Relaxed structures: La2InGe

Films of La2InGe with (010) faces were cut to different thicknesses. Each has the bulk's composition, and bare surfaces. Indices refer to the conventional cell of the ordered crystal (Amm2). The in-plane lattice was held at the bulk's, and all atoms relaxed.

La2InGe (Amm2), relaxed in r2SCAN+D3(BJ)-ATM:
{"group": "Amm2", "cell": {"a": 4.302, "b": 4.699, "c": 11.72}, "sites": [["Ge", "2b", 0.5, 0, 0.5563], ["In", "2a", 0, 0, 0.7107], ["La", "2a", 0, 0, 0.9995], ["La", "2b", 0.5, 0, 0.2811]]}

The (010) surface of La2InGe (Amm2), 4.6 Å film, relaxed in r2SCAN:
8
Lattice="4.3207 0 0 0 11.7648 0 0 0 15.3102" pbc="T T F"
La 0 5.93 6.203
La 2.16 2.431 6.486
In 0 9.405 6.724
Ge 2.16 11.088 7.29
Ge 2.16 5.205 8.02
In 0 3.522 8.587
La 2.16 8.314 8.825
La 0 0.047 9.107

The (010) surface of La2InGe (Amm2), 4.6 Å film, relaxed in PBEsol:
8
Lattice="4.26 0 0 0 11.6548 0 0 0 15.3102" pbc="T T F"
La 0 5.887 6.31
La 2.13 2.419 6.577
In 0 9.301 6.624
Ge 2.13 10.976 7.189
Ge 2.13 5.149 8.121
In 0 3.473 8.686
La 2.13 8.247 8.733
La 0 0.06 9.001

The (010) surface of La2InGe (Amm2), 4.6 Å film, relaxed in r2SCAN+D3(BJ)-ATM:
8
Lattice="4.3023 0 0 0 11.7203 0 0 0 15.3102" pbc="T T F"
La 0 5.909 6.195
La 2.151 2.42 6.478
In 0 9.368 6.72
Ge 2.151 11.047 7.291
Ge 2.151 5.187 8.019
In 0 3.508 8.59
La 2.151 8.28 8.833
La 0 0.049 9.116

The (010) surface of La2InGe (Amm2), 6.9 Å film, relaxed in r2SCAN (doubtful: the cell's symmetry or starting geometry may have kept it from a lower structure):
12
Lattice="4.3207 0 0 0 11.7648 0 0 0 17.6205" pbc="T T F"
La 2.16 2.477 6.449
In 0 9.41 6.423
La 0 5.876 6.684
Ge 2.16 11.079 6.762
La 0 0.094 8.81
In 0 3.308 8.81
Ge 2.16 5.21 8.81
La 2.16 8.498 8.81
La 0 5.876 10.936
Ge 2.16 11.079 10.858
La 2.16 2.477 11.171
In 0 9.41 11.198

The (010) surface of La2InGe (Amm2), 6.9 Å film, relaxed in PBEsol (doubtful: the cell's symmetry or starting geometry may have kept it from a lower structure):
12
Lattice="4.26 0 0 0 11.6548 0 0 0 17.6205" pbc="T T F"
La 2.13 2.481 6.505
In 0 9.298 6.484
La 0 5.824 6.706
Ge 2.13 10.982 6.816
La 0 0.124 8.81
In 0 3.296 8.81
Ge 2.13 5.139 8.81
La 2.13 8.367 8.81
Ge 2.13 10.982 10.804
La 0 5.824 10.914
La 2.13 2.481 11.116
In 0 9.298 11.136

The (010) surface of La2InGe (Amm2), 6.9 Å film, relaxed in r2SCAN+D3(BJ)-ATM (doubtful: the cell's symmetry or starting geometry may have kept it from a lower structure):
12
Lattice="4.3023 0 0 0 11.7203 0 0 0 17.6205" pbc="T T F"
La 2.151 2.472 6.446
In 0 9.371 6.424
La 0 5.853 6.675
Ge 2.151 11.039 6.762
La 0 0.095 8.81
In 0 3.3 8.81
Ge 2.151 5.187 8.81
La 2.151 8.458 8.81
La 0 5.853 10.945
Ge 2.151 11.039 10.858
La 2.151 2.472 11.175
In 0 9.371 11.197

The (010) surface of La2InGe (Amm2), 9.2 Å film, relaxed in r2SCAN:
16
Lattice="4.3207 0 0 0 11.7648 0 0 0 19.9307" pbc="T T F"
La 2.16 2.421 6.384
La 0 5.872 6.488
In 0 9.516 6.487
Ge 2.16 11.152 6.971
Ge 2.16 5.179 8.523
In 0 3.289 8.653
La 2.16 8.469 8.744
La 0 0.044 9.082
La 0 5.926 10.848
La 2.16 2.587 11.186
In 0 9.172 11.278
Ge 2.16 11.061 11.408
Ge 2.16 5.27 12.96
In 0 3.634 13.444
La 0 11.754 13.443
La 2.16 8.303 13.546

The (010) surface of La2InGe (Amm2), 9.2 Å film, relaxed in PBEsol:
16
Lattice="4.26 0 0 0 11.6548 0 0 0 19.9307" pbc="T T F"
La 2.13 2.448 6.476
In 0 9.406 6.502
La 0 5.815 6.572
Ge 2.13 11.053 6.992
Ge 2.13 5.111 8.601
In 0 3.264 8.733
La 2.13 8.361 8.73
La 0 0.054 9.062
La 0 5.881 10.869
La 2.13 2.534 11.201
In 0 9.091 11.198
Ge 2.13 10.939 11.33
Ge 2.13 5.226 12.939
In 0 3.578 13.429
La 0 11.642 13.359
La 2.13 8.275 13.454

The (010) surface of La2InGe (Amm2), 9.2 Å film, relaxed in r2SCAN+D3(BJ)-ATM:
16
Lattice="4.3023 0 0 0 11.7203 0 0 0 19.9307" pbc="T T F"
La 2.151 2.414 6.383
La 0 5.855 6.49
In 0 9.476 6.49
Ge 2.151 11.111 6.978
Ge 2.151 5.156 8.53
In 0 3.277 8.654
La 2.151 8.433 8.751
La 0 0.045 9.085
La 0 5.905 10.846
La 2.151 2.573 11.18
In 0 9.137 11.277
Ge 2.151 11.016 11.401
Ge 2.151 5.251 12.953
In 0 3.616 13.44
La 0 11.715 13.441
La 2.151 8.274 13.548
